Relaxed structures: I4/mmm BaO2(001) on P63mc GaN(10-10)

6 cells of BaO2(001) on 5 of GaN(10-10), with [110] along [0001]; the film is strained by −1.1% and −3.3% in the plane and +1.3% along its normal. The learned potential PET-MAD placed the film on the substrate, for up to three pairs of terminations. DFT then relaxed up to 6 Å on each side of the interface, with the rest of the substrate held and the rest of the film rigid, and the same atoms of each slab alone.

The interface (36 Ba, 70 Ga, 70 N and 72 O atoms), relaxed in r2SCAN+rVV10:
248
Lattice="0 5.1828 0 -15.9118 0 0 0 0 51.84" pbc="T T F"
N -12.729 3.224 6.698
N -9.547 3.224 6.698
N -6.364 3.224 6.698
N -3.182 3.224 6.698
N 0 3.224 6.698
Ga -12.731 5.015 6.961
Ga -9.548 5.015 6.961
Ga -6.366 5.015 6.961
Ga -3.183 5.015 6.961
Ga -0.001 5.015 6.961
Ga -14.319 2.605 7.502
Ga -11.137 2.605 7.502
Ga -7.954 2.605 7.502
Ga -4.772 2.605 7.502
Ga -1.59 2.605 7.502
N -14.321 0.658 7.576
N -11.139 0.658 7.576
N -7.957 0.658 7.576
N -4.774 0.658 7.576
N -1.592 0.658 7.576
N -14.32 3.223 9.422
N -11.137 3.223 9.422
N -7.955 3.223 9.422
N -4.773 3.223 9.422
N -1.59 3.223 9.422
Ga -14.322 5.163 9.476
Ga -11.139 5.163 9.476
Ga -7.957 5.163 9.476
Ga -4.774 5.163 9.476
Ga -1.592 5.163 9.476
N -12.731 0.646 10.34
N -9.549 0.646 10.34
N -6.367 0.646 10.34
N -3.184 0.646 10.34
N -0.002 0.646 10.34
Ga -12.728 2.606 10.33
Ga -9.546 2.606 10.33
Ga -6.364 2.606 10.33
Ga -3.181 2.606 10.33
Ga 0.001 2.606 10.33
Ga -12.729 0 12.179
Ga -9.547 0 12.179
Ga -6.365 0 12.179
Ga -3.182 0 12.179
Ga 0 0 12.179
N -12.729 3.23 12.179
N -9.547 3.23 12.179
N -6.365 3.23 12.179
N -3.182 3.23 12.179
N 0 3.23 12.179
N -14.321 0.639 13.098
N -11.138 0.639 13.098
N -7.956 0.639 13.098
N -4.774 0.639 13.098
N -1.591 0.639 13.098
Ga -14.321 2.591 13.098
Ga -11.138 2.591 13.098
Ga -7.956 2.591 13.098
Ga -4.774 2.591 13.098
Ga -1.591 2.591 13.098
Ga -14.321 0 14.935
Ga -11.138 0 14.935
Ga -7.956 0 14.935
Ga -4.774 0 14.935
Ga -1.591 0 14.935
N -14.321 3.23 14.935
N -11.138 3.23 14.935
N -7.956 3.23 14.935
N -4.774 3.23 14.935
N -1.591 3.23 14.935
N -12.729 0.639 15.854
N -9.547 0.639 15.854
N -6.365 0.639 15.854
N -3.182 0.639 15.854
N 0 0.639 15.854
Ga -12.729 2.591 15.854
Ga -9.547 2.591 15.854
Ga -6.365 2.591 15.854
Ga -3.182 2.591 15.854
Ga 0 2.591 15.854
Ga -12.729 0 17.691
Ga -9.547 0 17.691
Ga -6.365 0 17.691
Ga -3.182 0 17.691
Ga 0 0 17.691
N -12.729 3.23 17.691
N -9.547 3.23 17.691
N -6.365 3.23 17.691
N -3.182 3.23 17.691
N 0 3.23 17.691
N -14.321 0.639 18.61
N -11.138 0.639 18.61
N -7.956 0.639 18.61
N -4.774 0.639 18.61
N -1.591 0.639 18.61
Ga -14.321 2.591 18.61
Ga -11.138 2.591 18.61
Ga -7.956 2.591 18.61
Ga -4.774 2.591 18.61
Ga -1.591 2.591 18.61
Ga -7.977 0.009 20.45
Ga -4.751 0.01 20.45
N -14.32 3.237 20.447
N -11.12 3.24 20.45
Ga -14.32 0.012 20.455
Ga -11.127 0.014 20.458
Ga -1.603 0.014 20.457
N -7.978 3.235 20.453
N -4.749 3.235 20.454
N -1.609 3.24 20.45
N -12.718 0.643 21.335
N -6.364 0.643 21.299
N -0.011 0.643 21.333
Ga -12.71 2.582 21.318
Ga -6.363 2.579 21.275
Ga -0.018 2.582 21.317
N -9.546 0.633 21.392
N -3.182 0.633 21.393
Ga -9.563 2.577 21.38
Ga -3.166 2.577 21.383
N -6.363 3.264 23.131
Ga -12.71 0.032 23.234
Ga -6.363 0.021 23.156
Ga -0.018 0.032 23.23
N -12.705 3.267 23.179
N -0.022 3.268 23.177
Ga -9.552 0.03 23.322
Ga -3.176 0.031 23.324
N -9.557 3.249 23.306
N -3.171 3.249 23.311
Ga -14.32 2.471 23.746
Ga -7.916 2.459 23.849
Ga -4.813 2.463 23.861
N -14.321 0.676 23.978
N -11.148 0.641 24.121
N -7.906 0.643 24.063
N -4.822 0.644 24.065
N -1.578 0.641 24.12
Ga -11.185 2.503 24.082
Ga -1.54 2.503 24.08
O -11.939 3.035 25.916
O -0.762 3.029 25.918
O -6.34 2.984 26.022
O -9.012 0.402 26.548
O -3.674 0.401 26.546
O -14.298 0.378 26.585
Ba -6.343 0.383 26.613
Ba -11.663 0.354 26.866
Ba -1.021 0.354 26.855
Ba -14.298 2.956 27.311
Ba -8.935 2.989 27.304
Ba -3.74 2.988 27.303
O -11.559 2.935 27.365
O -1.117 2.935 27.375
O -6.335 2.958 27.522
O -9.108 0.384 28.027
O -3.572 0.384 28.025
O -14.29 0.35 28.075
O -11.645 0.39 29.879
O -6.338 0.389 29.875
O -1.031 0.39 29.879
O -14.294 2.975 29.895
O -9 2.981 29.891
O -3.677 2.981 29.891
Ba -14.294 0.386 30.612
Ba -8.986 0.39 30.601
Ba -3.689 0.39 30.599
Ba -6.338 2.98 30.638
Ba -11.646 2.98 30.671
Ba -1.031 2.98 30.669
O -11.642 0.388 31.369
O -6.338 0.388 31.369
O -1.034 0.388 31.369
O -14.294 2.98 31.369
O -8.99 2.98 31.369
O -3.686 2.98 31.369
O -14.293 0.389 33.327
O -8.989 0.389 33.327
O -3.685 0.389 33.327
O -11.641 2.98 33.327
O -6.337 2.98 33.327
O -1.033 2.98 33.327
Ba -11.641 0.39 34.074
Ba -6.337 0.39 34.074
Ba -1.033 0.39 34.074
Ba -14.293 2.981 34.074
Ba -8.989 2.981 34.074
Ba -3.685 2.981 34.074
O -14.294 0.388 34.82
O -8.99 0.388 34.82
O -3.686 0.388 34.82
O -11.642 2.98 34.82
O -6.338 2.98 34.82
O -1.034 2.98 34.82
O -11.641 0.389 36.778
O -6.337 0.389 36.778
O -1.033 0.389 36.778
O -14.293 2.98 36.778
O -8.989 2.98 36.778
O -3.685 2.98 36.778
Ba -14.293 0.39 37.524
Ba -8.989 0.39 37.524
Ba -3.685 0.39 37.524
Ba -11.641 2.981 37.524
Ba -6.337 2.981 37.524
Ba -1.033 2.981 37.524
O -11.642 0.388 38.27
O -6.338 0.388 38.27
O -1.034 0.388 38.27
O -14.294 2.98 38.27
O -8.99 2.98 38.27
O -3.686 2.98 38.27
O -14.293 0.389 40.228
O -8.989 0.389 40.228
O -3.685 0.389 40.228
O -11.641 2.98 40.228
O -6.337 2.98 40.228
O -1.033 2.98 40.228
Ba -11.642 0.387 40.961
Ba -6.338 0.387 40.961
Ba -1.034 0.387 40.961
Ba -14.294 2.978 40.961
Ba -8.99 2.978 40.961
Ba -3.686 2.978 40.961
O -14.296 0.39 41.708
O -8.992 0.39 41.708
O -3.688 0.39 41.708
O -11.644 2.981 41.708
O -6.34 2.981 41.708
O -1.036 2.981 41.708
O -11.645 0.381 43.645
O -6.341 0.381 43.645
O -1.037 0.381 43.645
O -14.297 2.973 43.645
O -8.993 2.973 43.645
O -3.689 2.973 43.645
Ba -14.295 0.38 44.381
Ba -8.991 0.38 44.381
Ba -3.687 0.38 44.381
Ba -11.643 2.971 44.381
Ba -6.339 2.971 44.381
Ba -1.035 2.971 44.381
O -11.644 0.379 45.138
O -6.34 0.379 45.138
O -1.036 0.379 45.138
O -14.296 2.97 45.138
O -8.992 2.97 45.138
O -3.688 2.97 45.138

The strained slab of I4/mmm BaO2(001) alone (36 Ba and 72 O atoms), relaxed in r2SCAN+rVV10:
108
Lattice="0 5.1828 0 -15.9118 0 0 0 0 32" pbc="T T F"
O -14.292 0.394 6.646
O -8.988 0.394 6.646
O -3.684 0.394 6.646
O -11.639 2.986 6.646
O -6.336 2.986 6.646
O -1.032 2.986 6.646
Ba -11.639 0.394 7.416
Ba -6.335 0.394 7.416
Ba -1.031 0.394 7.417
Ba -14.291 2.986 7.415
Ba -8.987 2.986 7.416
Ba -3.683 2.986 7.416
O -14.292 0.395 8.137
O -8.988 0.395 8.137
O -3.684 0.395 8.137
O -11.64 2.986 8.137
O -6.336 2.986 8.137
O -1.032 2.986 8.137
O -11.639 0.398 10.091
O -6.335 0.398 10.091
O -1.031 0.398 10.091
O -14.291 2.99 10.091
O -8.987 2.99 10.091
O -3.683 2.99 10.091
Ba -14.29 0.398 10.83
Ba -8.987 0.398 10.83
Ba -3.683 0.398 10.83
Ba -11.639 2.989 10.83
Ba -6.335 2.989 10.83
Ba -1.031 2.989 10.83
O -11.638 0.398 11.572
O -6.334 0.398 11.572
O -1.03 0.398 11.572
O -14.29 2.99 11.572
O -8.986 2.99 11.572
O -3.682 2.99 11.572
O -14.289 0.399 13.53
O -8.985 0.399 13.53
O -3.681 0.399 13.53
O -11.637 2.99 13.53
O -6.333 2.99 13.53
O -1.029 2.99 13.53
Ba -11.637 0.4 14.276
Ba -6.333 0.4 14.276
Ba -1.029 0.4 14.276
Ba -14.289 2.991 14.276
Ba -8.985 2.991 14.276
Ba -3.681 2.991 14.276
O -14.29 0.398 15.022
O -8.986 0.398 15.022
O -3.682 0.398 15.022
O -11.638 2.99 15.022
O -6.334 2.99 15.022
O -1.03 2.99 15.022
O -11.637 0.399 16.98
O -6.333 0.399 16.98
O -1.029 0.399 16.98
O -14.289 2.99 16.98
O -8.985 2.99 16.98
O -3.681 2.99 16.98
Ba -14.289 0.4 17.727
Ba -8.985 0.4 17.727
Ba -3.681 0.4 17.727
Ba -11.637 2.991 17.727
Ba -6.333 2.991 17.727
Ba -1.029 2.991 17.727
O -11.638 0.398 18.473
O -6.334 0.398 18.473
O -1.03 0.398 18.473
O -14.29 2.99 18.473
O -8.986 2.99 18.473
O -3.682 2.99 18.473
O -14.289 0.399 20.431
O -8.985 0.399 20.431
O -3.681 0.399 20.431
O -11.637 2.99 20.431
O -6.333 2.99 20.431
O -1.029 2.99 20.431
Ba -11.638 0.397 21.164
Ba -6.334 0.397 21.164
Ba -1.03 0.397 21.164
Ba -14.29 2.988 21.164
Ba -8.986 2.988 21.164
Ba -3.682 2.988 21.164
O -14.292 0.4 21.91
O -8.988 0.4 21.91
O -3.684 0.4 21.91
O -11.64 2.991 21.91
O -6.336 2.991 21.91
O -1.032 2.991 21.91
O -11.641 0.391 23.848
O -6.337 0.391 23.848
O -1.034 0.391 23.848
O -14.293 2.983 23.848
O -8.989 2.983 23.848
O -3.685 2.983 23.848
Ba -14.291 0.39 24.584
Ba -8.987 0.39 24.584
Ba -3.683 0.39 24.584
Ba -11.639 2.981 24.584
Ba -6.335 2.981 24.584
Ba -1.031 2.981 24.584
O -11.64 0.389 25.341
O -6.336 0.389 25.341
O -1.032 0.389 25.341
O -14.292 2.981 25.341
O -8.988 2.981 25.341
O -3.684 2.981 25.341
